Relaxed structures from a DFT study of Si on Zr's site paired with one Zr vacancy in Zr2Si (I4/mcm)

They can include metastable forms and reference structures, such as a clean host or a free molecule. Learned potentials proposed many of the starting structures, and made any amorphous part.

A periodic cell (32 Si and 64 Zr atoms), relaxed in r2SCAN:
96
Lattice="0 13.2574 0 -13.2574 0 0 -6.6287 6.6287 10.5964" pbc="T T T"
Zr -10.988 1.044 0
Zr -4.359 1.044 0
Zr -7.673 2.27 0
Zr -1.044 2.27 0
Zr -12.213 4.359 0
Zr -5.584 4.359 0
Zr -8.899 5.584 0
Zr -2.27 5.584 0
Zr -10.988 7.673 0
Zr -4.359 7.673 0
Zr -7.673 8.899 0
Zr -1.044 8.899 0
Zr -12.213 10.988 0
Zr -5.584 10.988 0
Zr -8.899 12.213 0
Zr -2.27 12.213 0
Si -9.943 3.314 1.325
Si -3.314 3.314 1.325
Si -13.257 6.629 1.325
Si -6.629 6.629 1.325
Si -9.943 9.943 1.325
Si -3.314 9.943 1.325
Si -13.257 13.257 1.325
Si -6.629 13.257 1.325
Zr -12.213 2.27 2.649
Zr -5.584 2.27 2.649
Zr -14.302 4.359 2.649
Zr -7.673 4.359 2.649
Zr -10.988 5.584 2.649
Zr -4.359 5.584 2.649
Zr -8.899 7.673 2.649
Zr -2.27 7.673 2.649
Zr -12.213 8.899 2.649
Zr -5.584 8.899 2.649
Zr -14.302 10.988 2.649
Zr -7.673 10.988 2.649
Zr -10.988 12.213 2.649
Zr -4.359 12.213 2.649
Zr -8.899 14.302 2.649
Zr -2.27 14.302 2.649
Si -9.943 3.314 3.974
Si -3.314 3.314 3.974
Si -13.257 6.629 3.974
Si -6.629 6.629 3.974
Si -9.943 9.943 3.974
Si -3.314 9.943 3.974
Si -13.257 13.257 3.974
Si -6.629 13.257 3.974
Zr -12.213 4.359 5.298
Zr -5.584 4.359 5.298
Zr -15.527 5.584 5.298
Zr -8.899 5.584 5.298
Zr -10.988 7.673 5.298
Zr -4.359 7.673 5.298
Zr -14.302 8.899 5.298
Zr -7.673 8.899 5.298
Zr -12.213 10.988 5.298
Zr -5.584 10.988 5.298
Zr -15.527 12.213 5.298
Zr -8.899 12.213 5.298
Zr -10.988 14.302 5.298
Zr -4.359 14.302 5.298
Zr -14.302 15.527 5.298
Zr -7.673 15.527 5.298
Si -13.257 6.629 6.623
Si -6.629 6.629 6.623
Si -16.572 9.943 6.623
Si -9.943 9.943 6.623
Si -13.257 13.257 6.623
Si -6.629 13.257 6.623
Si -16.572 16.572 6.623
Si -9.943 16.572 6.623
Zr -17.616 5.584 7.947
Zr -10.988 5.584 7.947
Zr -15.527 7.673 7.947
Zr -8.899 7.673 7.947
Zr -12.213 8.899 7.947
Zr -5.584 8.899 7.947
Zr -14.302 10.988 7.947
Zr -7.673 10.988 7.947
Zr -17.616 12.213 7.947
Zr -10.988 12.213 7.947
Zr -15.527 14.302 7.947
Zr -8.899 14.302 7.947
Zr -12.213 15.527 7.947
Zr -5.584 15.527 7.947
Zr -14.302 17.616 7.947
Zr -7.673 17.616 7.947
Si -13.257 6.629 9.272
Si -6.629 6.629 9.272
Si -16.572 9.943 9.272
Si -9.943 9.943 9.272
Si -13.257 13.257 9.272
Si -6.629 13.257 9.272
Si -16.572 16.572 9.272
Si -9.943 16.572 9.272

A periodic cell (33 Si and 62 Zr atoms), relaxed in r2SCAN:
95
Lattice="0 13.2574 0 -13.2574 0 0 -6.6287 6.6287 10.5964" pbc="T T T"
Zr -1.026 2.275 0.019
Zr -2.259 12.199 0.002
Si -9.936 3.321 1.311
Si -13.259 6.637 1.318
Si -6.684 6.695 1.345
Si -9.96 9.947 1.325
Si -3.307 9.927 1.309
Si -6.686 13.205 1.333
Si -13.252 13.254 1.314
Si -3.196 3.333 1.422
Zr -5.502 2.248 2.478
Zr -12.193 2.261 2.645
Zr -7.646 4.356 2.584
Zr -4.399 5.535 2.562
Zr -2.278 7.658 2.64
Zr -5.574 8.89 2.648
Zr -14.307 10.992 2.646
Zr -4.368 12.202 2.598
Zr -8.885 14.317 2.635
Zr -2.274 14.289 2.617
Zr -14.254 4.382 2.668
Zr -10.993 5.588 2.655
Zr -8.925 7.684 2.655
Zr -12.217 8.906 2.657
Zr -7.689 10.975 2.656
Zr -10.99 12.213 2.657
Si -3.289 3.319 3.928
Si -6.606 13.266 3.94
Si -9.92 3.328 3.963
Si -6.64 6.62 3.955
Si -13.249 6.652 3.988
Si -9.96 9.944 4.012
Si -3.311 9.945 3.969
Si -13.26 13.262 3.969
Zr -12.201 4.372 5.31
Zr -5.579 4.355 5.255
Zr -15.524 5.594 5.3
Zr -8.89 5.59 5.308
Zr -10.986 7.681 5.334
Zr -4.36 7.67 5.289
Zr -14.288 8.904 5.331
Zr -7.679 8.892 5.295
Zr -12.217 10.985 5.333
Zr -5.583 10.992 5.295
Zr -15.525 12.213 5.291
Zr -8.898 12.218 5.292
Zr -10.986 14.296 5.314
Zr -4.355 14.309 5.257
Zr -14.3 15.529 5.3
Zr -7.658 15.53 5.271
Si -6.638 6.634 6.628
Si -9.943 9.945 6.632
Si -16.556 9.953 6.633
Si -13.266 13.252 6.635
Si -6.628 13.261 6.614
Si -16.58 16.579 6.611
Si -9.934 16.578 6.627
Si -13.228 6.656 6.664
Zr -17.621 5.589 7.929
Zr -5.59 8.905 7.948
Zr -7.695 10.989 7.937
Zr -17.623 12.213 7.94
Zr -15.553 14.313 7.926
Zr -8.917 14.275 7.944
Zr -12.2 15.522 7.946
Zr -5.589 15.526 7.927
Zr -14.31 17.611 7.932
Zr -7.674 17.622 7.948
Zr -10.975 5.597 7.992
Zr -15.51 7.689 7.962
Zr -8.891 7.702 7.977
Zr -14.264 10.976 7.999
Zr -11.029 12.168 7.99
Zr -12.077 8.884 8.131
Si -13.317 13.326 9.235
Si -13.305 6.584 9.261
Si -6.634 6.633 9.28
Si -16.565 9.948 9.279
Si -6.638 13.252 9.265
Si -16.588 16.577 9.256
Si -9.932 16.56 9.279
Si -11.107 7.236 10.589
Zr -17.614 7.683 10.595
Zr -14.275 8.913 10.595
Zr -18.837 10.998 10.595
Si -12.613 11.212 10.57
Zr -15.539 12.23 10.59
Zr -8.89 12.174 10.588
Zr -17.632 14.318 10.588
Zr -11.007 14.289 10.59
Zr -14.332 15.524 10.592
Zr -7.675 15.519 10.592
Zr -18.845 17.62 10.588
Zr -12.214 17.604 10.592
Zr -15.525 18.834 10.59

A periodic cell (33 Si and 62 Zr atoms), relaxed in r2SCAN:
95
Lattice="0 13.2574 0 -13.2574 0 0 -6.6287 6.6287 10.5964" pbc="T T T"
Zr -10.978 1.048 0
Zr -4.376 1.085 0.04
Zr -12.195 4.362 0.001
Zr -7.683 8.902 0.004
Zr -1.046 8.887 0.005
Zr -12.211 10.98 0
Zr -5.582 10.999 0.005
Zr -8.896 12.216 -0.001
Zr -2.268 12.219 0.009
Si -9.906 3.316 1.32
Si -3.195 3.271 1.342
Si -13.252 6.625 1.327
Si -6.692 6.672 1.347
Si -9.945 9.948 1.329
Si -3.312 9.929 1.32
Si -13.237 13.247 1.325
Si -6.631 13.294 1.331
Zr -4.421 5.485 2.546
Zr -7.584 4.305 2.583
Zr -2.282 7.643 2.636
Zr -5.581 8.882 2.642
Zr -14.3 10.984 2.65
Zr -4.364 12.179 2.645
Zr -8.895 14.3 2.644
Zr -12.18 2.259 2.655
Zr -14.29 4.354 2.652
Zr -10.981 5.573 2.65
Zr -8.912 7.674 2.656
Zr -12.211 8.898 2.653
Zr -7.674 11.014 2.652
Zr -10.978 12.209 2.661
Zr -2.225 14.289 2.654
Si -6.636 6.591 3.946
Si -9.9 3.321 3.955
Si -3.324 3.307 3.952
Si -13.253 6.632 3.972
Si -9.942 9.943 3.982
Si -3.308 9.927 3.968
Si -13.244 13.248 3.982
Si -6.631 13.277 3.971
Zr -12.199 4.362 5.298
Zr -5.583 4.367 5.32
Zr -15.528 5.586 5.282
Zr -8.88 5.568 5.286
Zr -10.98 7.672 5.306
Zr -4.363 7.659 5.277
Zr -14.295 8.898 5.303
Zr -7.67 8.885 5.29
Zr -12.208 10.983 5.321
Zr -5.588 10.984 5.291
Zr -15.537 12.219 5.29
Zr -8.905 12.207 5.317
Zr -10.985 14.3 5.311
Zr -4.385 14.321 5.274
Zr -14.3 15.531 5.293
Zr -7.679 15.53 5.337
Si -13.245 6.642 6.635
Si -6.625 6.618 6.617
Si -16.564 9.941 6.613
Si -9.936 9.931 6.638
Si -6.636 13.247 6.626
Si -13.267 13.253 6.624
Si -16.566 16.582 6.613
Si -9.935 16.571 6.631
Zr -17.611 5.581 7.93
Zr -15.515 7.682 7.949
Zr -5.569 8.887 7.939
Zr -17.622 12.209 7.933
Zr -15.556 14.316 7.92
Zr -12.206 15.527 7.947
Zr -5.582 15.524 7.925
Zr -14.301 17.63 7.945
Zr -7.671 17.614 7.946
Zr -10.99 5.588 7.968
Zr -8.89 7.66 7.957
Zr -12.199 8.923 8.004
Zr -14.316 11.006 7.967
Zr -7.667 10.978 7.951
Zr -11.02 12.175 8
Zr -8.909 14.287 7.953
Si -13.322 13.323 9.232
Si -13.259 6.644 9.287
Si -6.617 6.618 9.271
Si -16.563 9.937 9.278
Si -9.886 9.914 9.261
Si -6.628 13.252 9.27
Si -16.573 16.579 9.265
Si -9.942 16.566 9.282
Si -12.581 11.187 10.41
Zr -14.281 8.938 10.564
Zr -7.639 8.888 10.593
Zr -15.54 12.223 10.593
Zr -8.883 12.192 10.595
Zr -17.621 14.313 10.594
Zr -11.015 14.292 10.594

A periodic cell (33 Si and 62 Zr atoms), relaxed in r2SCAN:
95
Lattice="0 13.2574 0 -13.2574 0 0 -6.6287 6.6287 10.5964" pbc="T T T"
Si -9.954 3.313 1.315
Si -13.26 6.636 1.324
Si -6.685 6.688 1.343
Si -9.952 9.954 1.327
Si -3.308 9.96 1.308
Si -13.271 13.249 1.313
Si -6.609 13.261 1.303
Si -3.217 3.268 1.35
Zr -5.522 2.255 2.55
Zr -7.655 4.35 2.583
Zr -4.391 5.526 2.558
Zr -10.995 5.583 2.649
Zr -2.282 7.66 2.637
Zr -5.57 8.891 2.641
Zr -14.311 10.996 2.647
Zr -7.673 10.993 2.648
Zr -8.891 14.304 2.633
Zr -12.198 2.255 2.658
Zr -14.268 4.364 2.659
Zr -8.924 7.683 2.655
Zr -12.219 8.908 2.656
Zr -10.99 12.213 2.657
Zr -4.357 12.191 2.694
Zr -2.241 14.286 2.704
Si -6.634 6.615 3.947
Si -9.929 3.316 3.961
Si -3.295 3.317 3.957
Si -13.257 6.641 3.98
Si -3.302 9.935 3.975
Si -9.943 9.953 3.983
Si -13.25 13.243 3.99
Si -6.625 13.273 3.959
Zr -5.574 4.348 5.246
Zr -12.206 4.363 5.306
Zr -15.527 5.587 5.285
Zr -8.891 5.576 5.286
Zr -10.985 7.681 5.326
Zr -4.355 7.662 5.279
Zr -14.291 8.9 5.321
Zr -7.67 8.891 5.293
Zr -12.203 10.977 5.347
Zr -5.577 10.992 5.287
Zr -15.519 12.205 5.306
Zr -8.898 12.215 5.307
Zr -10.984 14.291 5.313
Zr -4.356 14.309 5.267
Zr -14.299 15.519 5.3
Zr -7.662 15.529 5.272
Si -13.254 6.644 6.634
Si -6.621 6.614 6.603
Si -16.557 9.945 6.631
Si -9.924 9.946 6.636
Si -13.262 13.243 6.646
Si -6.628 13.269 6.613
Si -16.572 16.582 6.609
Si -9.93 16.564 6.617
Zr -17.619 5.585 7.936
Zr -10.986 5.562 7.899
Zr -8.87 7.658 7.889
Zr -5.569 8.884 7.935
Zr -7.639 10.993 7.933
Zr -17.624 12.211 7.944
Zr -15.552 14.311 7.938
Zr -5.59 15.537 7.937
Zr -14.302 17.622 7.945
Zr -7.682 17.625 7.946
Zr -15.52 7.675 7.959
Zr -12.151 8.884 8.043
Zr -14.284 10.979 8.009
Zr -11.019 12.155 8.035
Zr -8.911 14.288 7.955
Zr -12.199 15.52 7.952
Si -9.846 9.897 9.242
Si -13.313 13.317 9.249
Si -13.238 6.632 9.29
Si -6.643 6.62 9.28
Si -16.582 9.942 9.278
Si -6.631 13.265 9.269
Si -16.581 16.582 9.266
Si -9.937 16.589 9.285
Zr -17.622 7.672 10.595
Zr -14.336 8.909 10.595
Zr -7.663 8.894 10.595
Zr -18.842 11.002 10.595
Si -12.682 11.178 10.595
Zr -15.557 12.235 10.595
Zr -8.881 12.17 10.595
Zr -17.63 14.322 10.595
Zr -11.002 14.308 10.595
Zr -14.318 15.529 10.595
Zr -7.683 15.532 10.595
Zr -18.851 17.622 10.595
Zr -12.214 17.607 10.595
Zr -15.511 18.843 10.595
Zr -8.958 18.906 10.595

A periodic cell (33 Si and 62 Zr atoms), relaxed in r2SCAN:
95
Lattice="0 13.2574 0 -13.2574 0 0 -6.6287 6.6287 10.5964" pbc="T T T"
Si -9.937 3.324 1.308
Si -3.255 3.269 1.328
Si -13.288 6.636 1.305
Si -6.643 6.691 1.315
Si -3.312 9.925 1.32
Si -9.956 9.959 1.33
Si -13.251 13.259 1.326
Si -6.634 13.26 1.312
Zr -5.568 2.265 2.601
Zr -14.321 4.382 2.631
Zr -7.65 4.377 2.59
Zr -4.413 5.545 2.579
Zr -11.001 5.589 2.64
Zr -5.564 8.881 2.621
Zr -7.667 10.987 2.646
Zr -4.358 12.209 2.644
Zr -8.893 14.316 2.636
Zr -12.21 2.277 2.653
Zr -8.921 7.692 2.653
Zr -2.275 7.663 2.685
Zr -12.218 8.9 2.651
Zr -14.298 10.993 2.653
Zr -10.988 12.225 2.658
Zr -2.259 14.289 2.653
Si -9.928 3.33 3.958
Si -3.326 3.315 3.955
Si -13.265 6.634 3.974
Si -6.645 6.638 3.957
Si -9.954 9.957 3.977
Si -3.306 9.955 3.974
Si -13.255 13.26 3.987
Si -6.628 13.268 3.963
Zr -12.21 4.361 5.302
Zr -5.588 4.368 5.252
Zr -15.537 5.587 5.28
Zr -8.896 5.589 5.284
Zr -10.992 7.681 5.299
Zr -4.362 7.677 5.263
Zr -14.303 8.905 5.298
Zr -7.675 8.905 5.289
Zr -12.217 10.997 5.339
Zr -5.581 10.99 5.289
Zr -15.525 12.218 5.306
Zr -8.908 12.216 5.311
Zr -10.99 14.306 5.328
Zr -4.363 14.309 5.291
Zr -14.303 15.534 5.302
Zr -7.674 15.534 5.292
Si -13.257 6.64 6.628
Si -6.626 6.631 6.603
Si -9.954 9.944 6.636
Si -16.557 9.959 6.633
Si -13.274 13.266 6.634
Si -6.637 13.263 6.617
Si -16.583 16.585 6.614
Si -9.935 16.584 6.617
Zr -17.617 5.596 7.932
Zr -10.987 5.58 7.947
Zr -8.887 7.661 7.937
Zr -5.581 8.906 7.937
Zr -15.55 14.321 7.937
Zr -8.904 14.291 7.905
Zr -5.59 15.529 7.939
Zr -14.296 17.615 7.945
Zr -7.669 17.622 7.938
Zr -15.521 7.688 7.955
Zr -12.197 8.893 7.989
Zr -14.279 11.005 8.001
Zr -7.692 11.01 7.96
Zr -17.63 12.218 7.95
Zr -11.042 12.174 8.012
Zr -12.192 15.509 7.97
Si -13.263 6.631 9.279
Si -6.622 6.63 9.264
Si -9.884 9.897 9.262
Si -16.566 9.953 9.283
Si -13.272 13.319 9.275
Si -6.659 13.264 9.286
Si -16.584 16.587 9.261
Si -9.941 16.554 9.271
Zr -17.615 7.682 10.594
Zr -10.97 7.652 10.594
Zr -14.29 8.904 10.594
Zr -7.671 8.897 10.594
Si -12.065 10.582 10.592
Zr -18.85 11.005 10.594
Zr -15.526 12.247 10.594
Zr -8.979 12.242 10.594
Zr -17.639 14.326 10.594
Zr -14.336 15.532 10.594
Zr -7.68 15.533 10.594
Zr -18.845 17.626 10.594
Zr -12.205 17.651 10.594
Zr -15.53 18.849 10.594
Zr -8.882 18.813 10.594

A periodic cell (33 Si and 62 Zr atoms), relaxed in r2SCAN:
95
Lattice="0 13.2574 0 -13.2574 0 0 -6.6287 6.6287 10.5964" pbc="T T T"
Si -9.924 3.32 1.314
Si -3.229 3.259 1.347
Si -13.267 6.633 1.321
Si -6.689 6.667 1.332
Si -3.323 9.937 1.32
Si -9.956 9.95 1.332
Si -13.255 13.247 1.332
Si -6.636 13.279 1.306
Zr -12.204 2.272 2.647
Zr -5.564 2.276 2.619
Zr -14.299 4.371 2.65
Zr -4.409 5.542 2.577
Zr -10.996 5.591 2.65
Zr -2.291 7.659 2.639
Zr -5.593 8.896 2.64
Zr -14.308 10.985 2.648
Zr -7.678 11.003 2.647
Zr -4.365 12.211 2.645
Zr -8.883 14.326 2.627
Zr -7.678 4.381 2.661
Zr -8.919 7.689 2.656
Zr -12.223 8.905 2.653
Zr -10.976 12.231 2.651
Zr -2.264 14.284 2.652
Si -9.947 3.326 3.967
Si -3.325 3.312 3.96
Si -13.264 6.64 3.978
Si -6.641 6.633 3.963
Si -3.317 9.94 3.972
Si -9.955 9.954 3.977
Si -13.255 13.254 3.976
Si -6.624 13.268 3.961
Zr -12.217 4.364 5.298
Zr -5.588 4.363 5.262
Zr -15.533 5.592 5.295
Zr -8.898 5.582 5.287
Zr -10.996 7.684 5.311
Zr -4.361 7.675 5.294
Zr -14.306 8.904 5.33
Zr -7.678 8.903 5.299
Zr -12.217 10.992 5.33
Zr -5.589 10.992 5.295
Zr -15.527 12.211 5.306
Zr -8.904 12.221 5.297
Zr -10.989 14.304 5.298
Zr -4.367 14.313 5.282
Zr -14.307 15.532 5.293
Zr -7.677 15.533 5.262
Si -13.253 6.64 6.631
Si -6.626 6.626 6.617
Si -9.954 9.941 6.632
Si -16.576 9.955 6.625
Si -13.269 13.261 6.629
Si -6.635 13.269 6.614
Si -16.583 16.582 6.616
Si -9.946 16.569 6.62
Zr -17.605 5.602 7.941
Zr -10.994 5.582 7.947
Zr -8.893 7.655 7.94
Zr -5.575 8.901 7.946
Zr -14.306 11.01 7.932
Zr -7.67 11 7.943
Zr -17.625 12.22 7.942
Zr -15.548 14.317 7.937
Zr -5.594 15.533 7.94
Zr -14.307 17.631 7.945
Zr -7.679 17.614 7.944
Zr -15.512 7.697 7.966
Zr -12.193 8.904 7.973
Zr -11.038 12.171 8.015
Zr -8.92 14.287 7.954
Zr -12.222 15.525 7.952
Si -9.858 9.888 9.245
Si -6.626 6.619 9.261
Si -13.265 6.65 9.286
Si -16.553 9.948 9.279
Si -13.317 13.295 9.26
Si -6.638 13.262 9.271
Si -16.584 16.579 9.261
Si -9.952 16.565 9.272
Zr -17.645 7.682 10.594
Zr -10.98 7.668 10.594
Zr -7.65 8.881 10.594
Si -11.819 10.823 10.595
Zr -18.822 10.999 10.594
Zr -15.556 12.229 10.594
Zr -8.906 12.184 10.594
Zr -17.637 14.321 10.594
Zr -11.019 14.296 10.594
Zr -14.323 15.538 10.594
Zr -7.685 15.525 10.594
Zr -18.847 17.617 10.594
Zr -12.217 17.631 10.594
Zr -15.527 18.817 10.594
Zr -8.892 18.829 10.594

A periodic cell (33 Si and 62 Zr atoms), relaxed in r2SCAN:
95
Lattice="0 13.2574 0 -13.2574 0 0 -6.6287 6.6287 10.5964" pbc="T T T"
Zr -10.985 1.049 0.004
Zr -7.643 2.288 0.003
Zr -12.211 4.372 0.002
Zr -8.912 5.615 0.01
Zr -11.007 7.689 0.003
Zr -1.066 8.883 0.012
Zr -12.222 10.983 0.002
Zr -5.575 10.989 0.004
Zr -8.902 12.219 0.005
Zr -2.256 12.195 0.002
Si -9.936 3.32 1.311
Si -3.254 3.297 1.327
Si -13.289 6.633 1.337
Si -6.67 6.703 1.336
Si -3.316 9.917 1.341
Si -9.954 9.952 1.331
Si -13.255 13.252 1.329
Si -6.627 13.259 1.311
Zr -5.568 2.271 2.588
Zr -14.301 4.357 2.649
Zr -7.676 4.38 2.609
Zr -11 5.583 2.645
Zr -5.596 8.904 2.648
Zr -8.884 14.32 2.639
Zr -12.208 2.265 2.654
Zr -2.344 7.603 2.654
Zr -8.903 7.693 2.66
Zr -12.227 8.896 2.655
Zr -14.311 10.98 2.652
Zr -7.685 11.002 2.658
Zr -10.987 12.222 2.659
Zr -4.363 12.205 2.65
Zr -2.266 14.307 2.651
Si -9.933 3.325 3.964
Si -3.318 3.343 3.951
Si -13.282 6.632 3.963
Si -6.611 6.641 3.956
Si -3.313 9.925 3.966
Si -9.955 9.952 3.98
Si -13.259 13.254 3.98
Si -6.62 13.276 3.966
Zr -12.21 4.364 5.295
Zr -5.555 4.395 5.258
Zr -15.515 5.594 5.348
Zr -8.889 5.589 5.286
Zr -10.993 7.673 5.292
Zr -14.313 8.892 5.304
Zr -7.676 8.905 5.301
Zr -12.224 10.985 5.322
Zr -5.58 10.999 5.301
Zr -15.529 12.214 5.301
Zr -8.908 12.219 5.306
Zr -10.988 14.298 5.304
Zr -4.358 14.317 5.287
Zr -14.307 15.53 5.294
Zr -7.654 15.553 5.281
Zr -4.352 7.694 5.353
Si -13.251 6.638 6.63
Si -6.631 6.63 6.618
Si -9.952 9.934 6.628
Si -16.558 9.959 6.641
Si -13.267 13.261 6.634
Si -6.635 13.272 6.618
Si -16.578 16.573 6.62
Si -9.936 16.568 6.616
Zr -17.616 5.59 7.929
Zr -10.99 5.574 7.947
Zr -8.89 7.646 7.933
Zr -5.575 8.898 7.942
Zr -15.538 14.316 7.941
Zr -5.589 15.537 7.933
Zr -14.31 17.627 7.939
Zr -7.67 17.618 7.934
Zr -15.514 7.687 7.956
Zr -12.192 8.883 7.977
Zr -14.281 11 7.984
Zr -7.685 11.002 7.954
Zr -17.626 12.217 7.951
Zr -11.037 12.168 8.025
Zr -8.919 14.287 7.956
Zr -12.214 15.524 7.953
Si -9.878 9.876 9.235
Si -13.257 6.626 9.286
Si -6.624 6.624 9.27
Si -16.558 9.953 9.288
Si -13.297 13.3 9.263
Si -6.641 13.263 9.274
Si -16.581 16.581 9.267
Si -9.943 16.564 9.27
Si -12.033 10.556 10.423
Zr -10.963 7.658 10.593
Zr -7.667 8.888 10.593
Zr -8.902 12.197 10.568
Zr -11.01 14.318 10.567
Zr -14.317 15.55 10.593

A periodic cell (33 Si and 62 Zr atoms), relaxed in r2SCAN:
95
Lattice="0 13.2574 0 -13.2574 0 0 -6.6287 6.6287 10.5964" pbc="T T T"
Si -9.962 3.3 1.319
Si -3.296 3.331 1.319
Si -13.25 6.637 1.329
Si -6.613 6.649 1.319
Si -9.951 9.936 1.329
Si -3.307 9.951 1.329
Si -6.645 13.239 1.319
Si -13.265 13.251 1.329
Zr -12.215 2.269 2.649
Zr -5.598 2.284 2.588
Zr -7.66 4.346 2.589
Zr -14.3 4.362 2.649
Zr -10.987 5.58 2.644
Zr -4.367 5.577 2.624
Zr -8.894 7.674 2.644
Zr -2.274 7.67 2.649
Zr -5.583 8.902 2.649
Zr -7.675 10.986 2.649
Zr -10.984 12.217 2.649
Zr -4.364 12.214 2.644
Zr -8.891 14.311 2.624
Zr -2.271 14.308 2.644
Zr -12.215 8.901 2.655
Zr -14.301 10.987 2.655
Si -9.94 3.321 3.954
Si -3.318 3.309 3.954
Si -13.256 6.635 3.979
Si -6.635 6.626 3.954
Si -9.948 9.942 3.979
Si -3.309 9.946 3.979
Si -13.26 13.253 3.979
Si -6.623 13.262 3.954
Zr -12.211 4.362 5.296
Zr -5.583 4.361 5.262
Zr -15.53 5.587 5.296
Zr -8.896 5.582 5.275
Zr -10.991 7.677 5.318
Zr -4.357 7.672 5.296
Zr -14.303 8.898 5.33
Zr -7.676 8.897 5.296
Zr -12.212 10.99 5.33
Zr -5.582 10.991 5.296
Zr -15.524 12.21 5.318
Zr -8.901 12.216 5.296
Zr -10.986 14.301 5.296
Zr -4.362 14.306 5.275
Zr -14.304 15.526 5.296
Zr -7.675 15.527 5.262
Si -13.251 6.633 6.638
Si -6.631 6.624 6.614
Si -9.947 9.938 6.638
Si -16.569 9.95 6.638
Si -13.264 13.255 6.638
Si -6.627 13.264 6.614
Si -16.577 16.571 6.614
Si -9.938 16.575 6.614
Zr -17.613 5.589 7.944
Zr -10.993 5.585 7.949
Zr -8.899 7.679 7.949
Zr -5.587 8.897 7.943
Zr -7.671 10.99 7.943
Zr -17.616 12.209 7.949
Zr -15.522 14.303 7.949
Zr -8.902 14.299 7.944
Zr -12.211 15.53 7.943
Zr -5.586 15.53 7.938
Zr -14.304 17.615 7.943
Zr -7.672 17.616 7.938
Zr -15.519 7.682 7.969
Zr -12.227 8.913 8.004
Zr -14.288 10.975 8.004
Zr -10.996 12.206 7.969
Si -13.274 6.611 9.274
Si -6.636 6.622 9.264
Si -16.591 9.928 9.274
Si -9.924 9.96 9.274
Si -13.242 13.277 9.274
Si -6.621 13.265 9.264
Si -16.579 16.565 9.264
Si -9.936 16.58 9.264
Zr -17.65 7.667 10.595
Zr -11.027 7.713 10.595
Zr -7.688 8.893 10.595
Si -13.257 9.944 10.595
Zr -18.828 10.995 10.595
Zr -15.488 12.174 10.595
Zr -8.865 12.221 10.595
Zr -17.609 14.295 10.595
Zr -10.981 14.336 10.595
Zr -14.309 15.514 10.595
Zr -7.672 15.53 10.595
Zr -18.844 17.616 10.595
Zr -12.207 17.631 10.595
Zr -15.534 18.809 10.595
Zr -8.907 18.85 10.595
